Relaxed crystal structures

LiBC (F-43m), relaxed in r2SCAN:
{"group": "F-43m", "cell": {"a": 4.222}, "sites": [["Li", "4b", 0.5, 0.5, 0.5], ["B", "4a", 0, 0, 0], ["C", "4c", 0.25, 0.25, 0.25]]}

Li2BeC3 (Pmma), relaxed in r2SCAN:
{"group": "Pmma", "cell": {"a": 7.025, "b": 2.664, "c": 4.981}, "sites": [["Li", "2b", 0, 0.5, 0], ["Li", "2c", 0, 0, 0.5], ["Be", "2f", 0.25, 0.5, 0.3253], ["C", "2e", 0.25, 0, 0.8334], ["C", "2e", 0.25, 0, 0.1223], ["C", "2f", 0.25, 0.5, 0.6758]]}

LiCN (Cmcm), relaxed in r2SCAN:
{"group": "Cmcm", "cell": {"a": 3.08, "b": 11.833, "c": 2.658}, "sites": [["Li", "4c", 0, 0.8162, 0.25], ["C", "4c", 0, 0.537, 0.25], ["N", "4c", 0, 0.6438, 0.25]]}
